Relaxed structures from a DFT study of the gas-phase reaction Al(CH3CH(CH3)O)(CH3)2 + Si(OH)(CH3)(OSiH3)2 → Al(OSi(CH3)(OSiH3)2)(CH3)2 + CH3CH(CH3)OH; second reactant: a molecular model of a silanol beside a methyl, surface modeled: a low-k organosilicate

They can include metastable forms and fragments. Learned potentials proposed many of the starting structures.

A free molecule (1 Al, 3 C, 15 H, 3 O and 3 Si atoms, singlet), relaxed in ωB97X-D3(BJ):
25
pbc="F F F"
Al 0.455 0.363 -1.514
C 1.994 -0.73 -2.006
H 1.771 -1.342 -2.898
H 2.276 -1.433 -1.204
H 2.882 -0.122 -2.247
C -0.042 2.055 -2.333
H -0.628 1.887 -3.254
H -0.671 2.662 -1.66
H 0.836 2.659 -2.616
C -0.949 -2.921 0.928
H -1.915 -3.198 0.479
H -0.147 -3.409 0.352
H -0.922 -3.308 1.958
Si -0.736 -1.092 0.913
O -0.746 -0.419 -0.552
O -1.907 -0.392 1.824
Si -2.434 1.162 1.749
H -1.283 2.074 1.489
H -3.435 1.338 0.669
H -3.044 1.514 3.055
O 0.727 -0.721 1.607
Si 1.746 0.524 1.4
H 1.407 1.254 0.12
H 1.62 1.537 2.473
H 3.143 0.056 1.269

The products' complex (1 Al, 6 C, 23 H, 4 O and 3 Si atoms, singlet), relaxed in ωB97X-D3(BJ):
37
pbc="F F F"
Al 1.865 0.019 0.534
C 1.592 -0.139 2.474
H 0.613 0.239 2.814
H 1.692 -1.175 2.843
H 2.358 0.451 3.008
C 3.582 -0.527 -0.231
H 3.578 -0.487 -1.334
H 4.409 0.119 0.113
H 3.85 -1.56 0.057
C -1.183 -2.108 1.129
H -0.957 -1.358 1.9
H -2.003 -1.729 0.496
H -1.54 -3.023 1.625
C 0.05 -2.412 0.293
H 0.861 -2.773 0.943
C -0.203 -3.413 -0.824
H 0.712 -3.58 -1.409
H -0.534 -4.375 -0.404
H -0.992 -3.047 -1.502
O 0.572 -1.189 -0.284
C 0.217 3.013 -2.434
H 0.796 3.912 -2.17
H 0.805 2.429 -3.159
H -0.716 3.337 -2.92
Si -0.128 2.012 -0.925
O 1.16 1.463 -0.175
H -0.129 -0.676 -0.751
O -1.054 0.671 -1.361
Si -2.687 0.603 -1.588
H -3.123 1.661 -2.533
H -2.99 -0.738 -2.151
H -3.406 0.759 -0.299
O -1.111 2.88 0.067
Si -1.409 2.721 1.675
H -1.672 1.295 2.008
H -0.258 3.201 2.479
H -2.615 3.523 1.996

The reactants' complex (1 Al, 6 C, 23 H, 4 O and 3 Si atoms, singlet), relaxed in ωB97X-D3(BJ):
37
pbc="F F F"
Al 1.05 -0.409 1.348
C 0.001 -0.593 3.001
H -1.089 -0.479 2.873
H 0.156 -1.614 3.396
H 0.315 0.1 3.798
C 2.945 0.067 1.335
H 3.331 0.157 0.304
H 3.136 1.027 1.846
H 3.565 -0.694 1.839
C -1.72 -1.666 -0.395
H -1.906 -0.76 0.203
H -1.543 -1.365 -1.441
H -2.633 -2.282 -0.368
C -0.514 -2.436 0.141
H -0.73 -2.733 1.185
C -0.235 -3.696 -0.672
H 0.639 -4.226 -0.265
H -1.099 -4.378 -0.657
H -0.018 -3.43 -1.72
O 0.644 -1.614 0.128
C 1.743 2.831 -1.367
H 2.684 2.579 -0.855
H 1.964 2.994 -2.433
H 1.351 3.771 -0.951
Si 0.535 1.457 -1.18
O 1.059 0.073 -1.803
H 0.93 -0.74 -1.233
O -0.924 1.921 -1.731
Si -2.232 1.419 -2.589
H -1.875 0.272 -3.459
H -3.308 1.019 -1.648
H -2.701 2.554 -3.419
O 0.258 1.198 0.488
Si -0.746 2.202 1.396
H -2.095 1.603 1.472
H -0.141 2.36 2.732
H -0.797 3.508 0.701
